Relaxed crystal structures

Pb6SiO8 (P63mc), relaxed in r2SCAN:
{"group": "P6_3mc", "cell": {"a": 7.523, "c": 12.269}, "sites": [["Pb", "6c", 0.1693, 0.8307, 0], ["Pb", "6c", 0.4964, 0.5036, 0.2435], ["Si", "2b", "1/3", "2/3", 0.4954], ["O", "2b", "1/3", "2/3", 0.3608], ["O", "2b", "1/3", "2/3", 0.9661], ["O", "6c", 0.1885, 0.8115, 0.1753], ["O", "6c", 0.4529, 0.5471, 0.54]]}

Pb6SiO8 (P31c), relaxed in r2SCAN:
{"group": "P31c", "cell": {"a": 7.581, "c": 12.229}, "sites": [["Pb", "6c", 0.012, 0.4639, 0], ["Pb", "6c", 0.1174, 0.7732, 0.2442], ["Si", "2b", "1/3", "2/3", 0.7475], ["O", "2b", "1/3", "2/3", 0.2759], ["O", "2b", "1/3", "2/3", 0.8823], ["O", "6c", 0.0988, 0.5234, 0.7026], ["O", "6c", 0.1557, 0.7744, 0.0681]]}

Ba6PbO8 (Fm-3m), relaxed in r2SCAN:
{"group": "Fm-3m", "cell": {"a": 10.86}, "sites": [["Ba", "24d", 0, 0.25, 0.25], ["Pb", "4a", 0, 0, 0], ["O", "8c", 0.25, 0.25, 0.25], ["O", "24e", 0.2086, 0, 0]]}

Ra6ThO8 (Fm-3m), relaxed in r2SCAN:
{"group": "Fm-3m", "cell": {"a": 11.296}, "sites": [["Ra", "24d", 0, 0.25, 0.25], ["Th", "4a", 0, 0, 0], ["O", "8c", 0.25, 0.25, 0.25], ["O", "24e", 0.2079, 0, 0]]}
